Relaxed structures from a DFT study of the aqueous equilibrium [Ga(C2H8N2)(H2O)4]³⁺ ⇌ [Ga(C2H8N2)(OH)(H2O)3]²⁺ + H⁺; ligand, in any protonation state: ethylenediamine

They can include metastable forms and fragments. Learned potentials proposed many of the starting structures.

A dissolved species (2 C, 1 Ga, 18 H, 2 N and 5 O atoms, charge +3, singlet), relaxed in B3LYP-D4 in a continuum of water:
28
pbc="F F F"
Ga -0.426 0.297 0.917
N 0.523 1.123 -0.701
C 0.478 0.558 -2.081
C 1.225 -0.762 -2.232
N 0.357 -1.948 -1.984
H 0.154 2.079 -0.754
H 1.508 1.242 -0.434
H -0.575 0.456 -2.38
H 0.945 1.29 -2.753
H 1.613 -0.848 -3.255
H 2.075 -0.818 -1.54
H -0.315 -2.08 -2.75
H 0.914 -2.809 -1.919
O 1.318 -0.567 1.581
O 0.191 2.005 1.911
O -1.086 -1.264 0.134
O -2.162 1.34 0.593
O -1.26 -0.109 2.783
H -1.351 -1.927 0.789
H -2.22 -0.264 2.77
H -2.695 1.006 -0.149
H 1.147 2.185 1.948
H 1.311 -1.54 1.561
H 1.638 -0.309 2.463
H -0.209 -1.825 -1.084
H -0.127 2.051 2.83
H -0.869 -0.867 3.251
H -2.103 2.305 0.483

A dissolved species (2 C, 1 Ga, 16 H, 2 N and 4 O atoms, charge +3, singlet), relaxed in B3LYP-D4 in a continuum of water:
25
pbc="F F F"
Ga -0.51 0.063 0.273
N 0.545 0.978 -1.21
C 1.608 0.044 -1.672
C 2.157 -0.702 -0.463
N 1.018 -1.287 0.295
H 0.962 1.847 -0.855
H -0.063 1.253 -1.988
H 1.148 -0.658 -2.382
H 2.409 0.592 -2.186
H 2.857 -1.488 -0.778
H 2.685 -0.011 0.21
H 0.71 -2.163 -0.14
H 1.303 -1.523 1.25
O -1.576 -1.014 -1.098
O -1.995 1.447 0.217
O 0.379 1.172 1.744
O -1.515 -0.97 1.703
H -2.258 -1.616 -0.752
H -1.986 -0.529 -1.836
H -2.121 1.983 1.021
H -2.877 1.131 -0.049
H 0.548 2.114 1.567
H -0.041 1.131 2.622
H -2.362 -0.587 1.993
H -1.026 -1.206 2.512

A dissolved species (2 C, 1 Ga, 18 H, 2 N and 5 O atoms, charge +3, singlet), relaxed in B3LYP-D4 in a continuum of water:
28
pbc="F F F"
Ga 1.012 0.02 0.063
N -0.595 0.688 1.139
C -1.924 0.011 1.161
C -2.69 0.113 -0.153
N -2.398 -1.015 -1.083
H -0.254 0.719 2.107
H -0.739 1.672 0.884
H -2.528 0.491 1.943
H -1.775 -1.038 1.454
H -3.768 0.101 0.05
H -2.453 1.049 -0.677
H -2.838 -1.884 -0.756
H -2.764 -0.826 -2.023
O 1.614 -1.136 1.648
O 0.673 1.378 -1.443
O 0.214 -1.408 -0.835
O 2.05 1.54 1.018
O 2.901 -0.32 -0.75
H -1.346 -1.199 -1.142
H 1.718 -2.081 1.44
H 2.419 -0.866 2.124
H 0.437 0.978 -2.298
H 1.368 2.034 -1.626
H 0.734 -1.701 -1.598
H 2.994 1.563 0.779
H 1.725 2.452 0.92
H 2.988 -0.102 -1.695
H 3.226 -1.232 -0.652

A dissolved species (2 C, 1 Ga, 16 H, 2 N and 4 O atoms, charge +3, singlet), relaxed in B3LYP-D4 in a continuum of water:
25
pbc="F F F"
Ga 0.198 0.546 0.037
N 0.173 -0.959 -1.338
C -0.149 -2.228 -0.631
C -1.185 -1.936 0.447
N -0.704 -0.797 1.276
H 1.069 -1.033 -1.831
H -0.53 -0.761 -2.058
H -0.526 -2.98 -1.336
H 0.781 -2.604 -0.18
H -1.355 -2.824 1.071
H -2.139 -1.637 -0.007
H -0.032 -1.124 1.978
H -1.48 -0.375 1.795
O -1.616 1.27 -0.571
O 2.067 0.009 0.655
O 1.063 1.862 -1.242
O 0.246 1.947 1.511
H 0.573 2.828 1.256
H 2.482 0.573 1.332
H -1.763 1.37 -1.529
H 0.566 2.678 -1.431
H 1.978 2.13 -1.045
H -1.897 2.108 -0.163
H 2.748 -0.156 -0.021
H -0.568 2.092 2.025

A dissolved species (2 C, 1 Ga, 18 H, 2 N and 5 O atoms, charge +3, singlet), relaxed in B3LYP-D4 in a continuum of water:
28
pbc="F F F"
Ga -0.066 -0.99 -0.159
N 0.815 2.168 1.591
C -0.28 2.445 0.618
C 0.086 2.089 -0.816
N 0.668 0.729 -1.014
H 1.718 2.562 1.295
H 0.595 2.573 2.509
H -0.515 3.516 0.657
H -1.154 1.885 0.968
H -0.832 2.156 -1.415
H 0.804 2.822 -1.212
H 0.723 0.574 -2.027
H 1.651 0.741 -0.718
O -1.971 -0.31 0.134
O 0.62 -0.522 1.518
O -0.814 -1.55 -2.002
O -0.779 -2.849 0.42
O 1.664 -1.94 -0.751
H -2.686 -0.767 -0.344
H -2.251 -0.25 1.064
H 0.248 -1.029 2.254
H 0.9 1.116 1.715
H -0.213 -1.516 -2.767
H -1.22 -2.435 -2.017
H -0.092 -3.473 0.714
H -1.445 -2.827 1.13
H 2.256 -2.195 -0.021
H 1.573 -2.722 -1.323

A dissolved species with 12 outer waters (2 C, 1 Ga, 40 H, 2 N and 16 O atoms, charge +3, singlet), relaxed in B3LYP-D4 in a continuum of water:
61
pbc="F F F"
Ga 0.634 -0.46 -0.644
N 1.576 0.431 -2.257
C 2.65 -0.469 -2.743
C 3.336 -1.098 -1.536
N 2.299 -1.703 -0.668
H 1.983 1.326 -1.957
H 0.92 0.651 -3.009
H 2.186 -1.246 -3.367
H 3.377 0.082 -3.355
H 4.073 -1.846 -1.857
H 3.856 -0.326 -0.95
H 2.028 -2.625 -1.023
H 2.649 -1.848 0.284
O -0.378 -1.676 -1.899
O -0.967 0.777 -0.685
O 1.556 0.782 0.652
O -0.075 -1.523 0.893
H -1.146 -2.164 -1.504
H -0.706 -1.257 -2.749
H -0.957 1.571 -0.077
H -1.858 0.334 -0.55
H 1.902 1.63 0.255
H 1.005 1.012 1.457
H -0.832 -1.12 1.413
H 0.642 -1.732 1.565
O -3.044 -1.978 4.257
H -3.271 -2.878 3.975
H -3.86 -1.635 4.655
O 0.158 4.099 -1.447
H -0.301 3.816 -0.627
H -0.227 3.528 -2.142
O -1.193 2.097 -3.126
H -2.074 2.487 -3.23
H -1.21 1.648 -2.25
O -3.282 -0.39 -0.198
H -3.184 -1.332 -0.475
H -4.091 -0.058 -0.617
O 2.449 2.865 -0.723
H 1.68 3.425 -1.01
H 3.143 3.471 -0.425
O 0.07 1.324 2.784
H -0.708 0.727 2.695
H 0.625 0.941 3.5
O 1.925 -1.984 2.546
H 1.907 -1.336 3.29
H 1.943 -2.858 2.964
O -2.031 -0.395 2.271
H -2.685 -0.298 1.547
H -2.441 -0.972 2.961
O -2.552 -2.94 -0.876
H -3.045 -3.487 -1.509
H -2.39 -3.515 -0.11
O 1.77 -0.023 4.514
H 2.61 0.419 4.717
H 1.424 -0.31 5.375
O -1.016 2.97 0.843
H -0.579 2.667 1.667
H -1.913 3.23 1.102
O -1.132 -0.502 -4.157
H -1.231 0.454 -3.935
H -1.997 -0.779 -4.495

A dissolved species with 12 outer waters (2 C, 1 Ga, 42 H, 2 N and 17 O atoms, charge +3, singlet), relaxed in B3LYP-D4 in a continuum of water:
64
pbc="F F F"
Ga 0.174 0.428 0.303
N -1.526 1.285 1.136
C -2.795 0.57 1.432
C -3.64 0.279 0.197
N -3.293 -1.019 -0.438
H -1.16 1.636 2.025
H -1.749 2.13 0.596
H -3.393 1.201 2.105
H -2.561 -0.358 1.973
H -4.699 0.234 0.482
H -3.525 1.075 -0.552
H -3.607 -1.815 0.163
H -3.744 -1.117 -1.353
O 0.498 -0.431 2.149
O -0.094 1.403 -1.468
O -0.634 -1.163 -0.393
O 1.109 2.065 1.034
O 2.018 -0.213 -0.222
H -2.238 -1.109 -0.557
H 0.266 -1.395 2.107
H 1.446 -0.419 2.445
H -0.336 0.799 -2.238
H 0.644 1.986 -1.79
H -0.233 -1.386 -1.246
H 2.086 1.975 1.234
H 0.968 2.953 0.607
H 2.516 0.123 -1.014
H 2.292 -1.136 0.004
O 3.136 -0.716 2.735
H 3.172 -1.5 2.139
H 3.418 -1.023 3.61
O 3.656 1.788 1.731
H 4.256 1.735 0.971
H 3.612 0.87 2.09
O -0.611 -0.123 -3.541
H 0.273 -0.546 -3.699
H -1.222 -0.854 -3.363
O 3.264 0.813 -2.333
H 4.228 0.902 -2.316
H 2.894 1.728 -2.337
O -4.147 -3.037 1.349
H -3.441 -3.651 1.656
H -4.865 -3.611 1.041
O 0.7 4.431 -0.166
H 0.802 5.26 0.326
H -0.252 4.362 -0.427
O 0.008 -2.979 1.434
H -0.355 -2.465 0.662
H -0.693 -3.6 1.731
O -2.061 -4.661 2.249
H -2.04 -5.55 1.858
H -2.099 -4.812 3.208
O 1.917 -1.052 -3.89
H 2.45 -0.407 -3.37
H 2.076 -1.908 -3.464
O 1.84 3.133 -2.266
H 1.603 3.774 -1.555
H 1.649 3.58 -3.105
O -1.768 3.619 -0.952
H -1.357 2.847 -1.394
H -2.346 4.029 -1.613
O 2.638 -2.627 0.818
H 1.745 -2.978 1.05
H 3.129 -3.355 0.407

A dissolved species (2 C, 1 Ga, 15 H, 2 N and 4 O atoms, charge +2, singlet), relaxed in B3LYP-D4 in a continuum of water:
24
pbc="F F F"
Ga -1.067 0.192 0.959
N 1.09 -1.543 -1.342
C 1.351 -0.123 -1.719
C 1.556 0.795 -0.522
N 0.29 1.361 0.034
H 1.917 -1.965 -0.9
H 0.874 -2.105 -2.174
H 2.26 -0.116 -2.333
H 0.514 0.217 -2.343
H 2.181 1.638 -0.848
H 2.089 0.279 0.289
H -0.193 1.88 -0.709
H 0.547 2.072 0.729
O -0.882 -1.597 0.525
O 0.269 0.098 2.593
O -2.262 0.341 -0.793
O -2.256 1.031 2.068
H 0.92 -0.623 2.574
H 0.283 -1.642 -0.655
H -3.093 1.218 1.619
H -2.819 -0.442 -0.943
H -0.546 -2.12 1.269
H -0.164 0.047 3.463
H -2.86 1.106 -0.841

A dissolved species (2 C, 1 Ga, 15 H, 2 N and 4 O atoms, charge +2, singlet), relaxed in B3LYP-D4 in a continuum of water:
24
pbc="F F F"
Ga -0.175 0.344 -0.659
N -1.162 -1.311 0.087
C -0.767 -1.524 1.501
C 0.717 -1.209 1.639
N 0.975 0.126 1.044
H -0.92 -2.13 -0.48
H -2.175 -1.193 0.003
H -1.363 -0.84 2.122
H -0.974 -2.554 1.821
H 1.022 -1.233 2.695
H 1.318 -1.944 1.086
H 1.969 0.241 0.825
H 0.748 0.866 1.717
O 1.051 2.003 -1.098
O 1.274 -0.84 -1.622
O -1.438 1.626 0.43
O -1.217 0.479 -2.193
H 1.081 -0.956 -2.569
H 0.701 2.853 -0.778
H -1.037 2.348 0.945
H -0.95 1.225 -2.749
H -2.099 2.046 -0.147
H 1.22 2.13 -2.048
H 2.202 -0.55 -1.572

A dissolved species (2 C, 1 Ga, 13 H, 2 N and 3 O atoms, charge +2, singlet), relaxed in B3LYP-D4 in a continuum of water:
21
pbc="F F F"
Ga 0.135 -0.509 -0.7
N 0.484 1.343 0.02
C -0.698 1.807 0.797
C -1.263 0.623 1.57
N -1.454 -0.501 0.619
H 1.319 1.318 0.617
H 0.7 1.993 -0.744
H -1.439 2.186 0.078
H -0.416 2.622 1.477
H -0.552 0.293 2.341
H -2.209 0.895 2.058
H -1.565 -1.389 1.119
H -2.315 -0.369 0.078
O 1.944 -0.31 -1.739
O -0.808 -0.996 -2.18
O 1.075 -1.884 0.391
H 2.76 -0.193 -1.221
H 2.136 -1.007 -2.391
H -0.273 -1.033 -2.987
H 1.886 -2.277 0.021
H 0.554 -2.613 0.774

A dissolved species (2 C, 1 Ga, 15 H, 2 N and 4 O atoms, charge +2, singlet), relaxed in B3LYP-D4 in a continuum of water:
24
pbc="F F F"
Ga -0.382 -1.391 -0.314
N 1 -0.048 -0.912
C 1.345 1.144 -0.081
C 0.219 2.163 0.037
N -0.727 1.875 1.154
H 1.861 -0.589 -1.05
H 0.733 0.27 -1.852
H 1.667 0.793 0.909
H 2.202 1.643 -0.554
H 0.653 3.152 0.23
H -0.367 2.22 -0.89
H -1.137 0.894 1.098
H -1.504 2.547 1.154
O -0.355 -3.006 -1.173
O -1.559 -0.695 0.929
O -1.657 -0.633 -1.819
O 0.925 -2.051 1.227
H -1.458 -1.102 1.803
H -1.823 -1.254 -2.55
H 0.211 -3.653 -0.727
H 1.74 -2.498 0.941
H 1.202 -1.369 1.863
H -2.532 -0.369 -1.489
H -0.258 1.958 2.066

A dissolved species with 12 outer waters (2 C, 1 Ga, 39 H, 2 N and 16 O atoms, charge +2, singlet), relaxed in B3LYP-D4 in a continuum of water:
60
pbc="F F F"
Ga -0.092 -0.652 -0.031
N -0.962 -2.526 0.086
C -0.381 -3.261 1.234
C 1.103 -2.931 1.345
N 1.263 -1.458 1.337
H -0.783 -3.031 -0.785
H -1.986 -2.469 0.197
H -0.908 -2.932 2.142
H -0.525 -4.345 1.127
H 1.528 -3.37 2.258
H 1.649 -3.333 0.48
H 2.223 -1.199 1.098
H 1.092 -1.077 2.271
O 0.931 1.165 0.062
O 1.208 -1.362 -1.471
O -1.222 -0.023 1.549
O -1.283 0.042 -1.366
H 0.992 -0.966 -2.352
H 0.276 1.912 0.169
H -0.731 0.419 2.31
H -1.353 1.002 -1.258
H -1.977 0.574 1.314
H 1.441 1.369 -0.775
H 2.179 -1.148 -1.324
O 4.553 -0.323 1.375
H 4.553 -1.124 1.921
H 3.894 0.28 1.796
O 2.587 1.376 2.269
H 2.058 1.399 1.436
H 2.908 2.281 2.398
O 2.256 1.608 -2.215
H 2.388 2.523 -2.503
H 1.626 1.2 -2.857
O -3.878 -0.255 -1.053
H -2.898 -0.23 -1.276
H -4.359 -0.166 -1.889
O 3.724 -0.608 -1.232
H 4.028 -0.509 -0.296
H 3.494 0.292 -1.537
O 0.353 0.152 -3.529
H 0.033 -0.112 -4.422
H -0.422 0.161 -2.913
O -0.425 -0.589 -6.069
H -0.759 -1.499 -6.12
H -1.138 -0.048 -6.445
O -3.219 1.646 0.763
H -3.906 1.932 1.383
H -3.66 1.068 0.092
O -0.571 3.761 3.043
H -0.73 3.633 2.079
H -1.406 4.105 3.395
O -0.925 3.085 0.378
H -1.813 2.653 0.406
H -0.975 3.764 -0.311
O 0.081 1.13 3.535
H -0.202 2.074 3.469
H 1.016 1.152 3.234
O -3.9 -2.444 0.588
H -4.01 -1.657 0.003
H -4.039 -2.108 1.486

A dissolved species with 12 outer waters (2 C, 1 Ga, 39 H, 2 N and 16 O atoms, charge +2, singlet), relaxed in B3LYP-D4 in a continuum of water:
60
pbc="F F F"
Ga -1.144 0.809 1.029
N 0.654 -1.034 -1.496
C 1.104 0.351 -1.793
C 1.457 1.165 -0.555
N 0.291 1.87 0.05
H 1.443 -1.612 -1.126
H 0.301 -1.479 -2.363
H 1.995 0.266 -2.428
H 0.319 0.849 -2.379
H 2.194 1.925 -0.849
H 1.919 0.533 0.215
H -0.152 2.455 -0.668
H 0.654 2.534 0.743
O -1.02 -1.012 0.763
O 0.019 0.917 2.726
O -2.346 0.94 -0.7
O -2.435 1.755 1.968
H 0.91 0.474 2.733
H -0.098 -1.066 -0.77
H -3.327 1.576 1.616
H -2.326 0.278 -1.453
H -0.362 -1.491 1.309
H 0.173 1.874 2.964
H -2.345 1.861 -1.072
O 4.02 -4.714 -1.347
H 3.566 -5.554 -1.172
H 4.101 -4.68 -2.314
O -2.076 3.546 -1.303
H -2.763 4.04 -1.776
H -2.035 3.938 -0.398
O 2.355 -0.406 2.805
H 2.672 -0.47 3.719
H 1.928 -1.28 2.602
O 2.706 -2.529 -0.28
H 3.179 -3.303 -0.666
H 3.393 -1.906 0.06
O 1.055 -2.556 1.867
H 0.964 -3.408 2.319
H 1.637 -2.714 1.079
O -2.916 -2.552 -0.341
H -2.213 -2.025 0.127
H -2.569 -3.455 -0.389
O 4.316 -0.602 0.846
H 5.146 -0.911 1.238
H 3.705 -0.464 1.608
O -2.645 -0.929 -2.534
H -1.912 -1.245 -3.103
H -2.778 -1.636 -1.857
O -1.775 4.248 1.372
H -2.138 3.353 1.647
H -2.379 4.908 1.744
O -0.456 -1.89 -4.022
H -0.532 -2.809 -4.324
H -0.165 -1.39 -4.801
O -4.855 0.864 0.558
H -4.095 0.822 -0.06
H -5.429 1.557 0.198
O 0.303 3.567 3.12
H 1.162 3.903 2.823
H -0.356 3.941 2.489
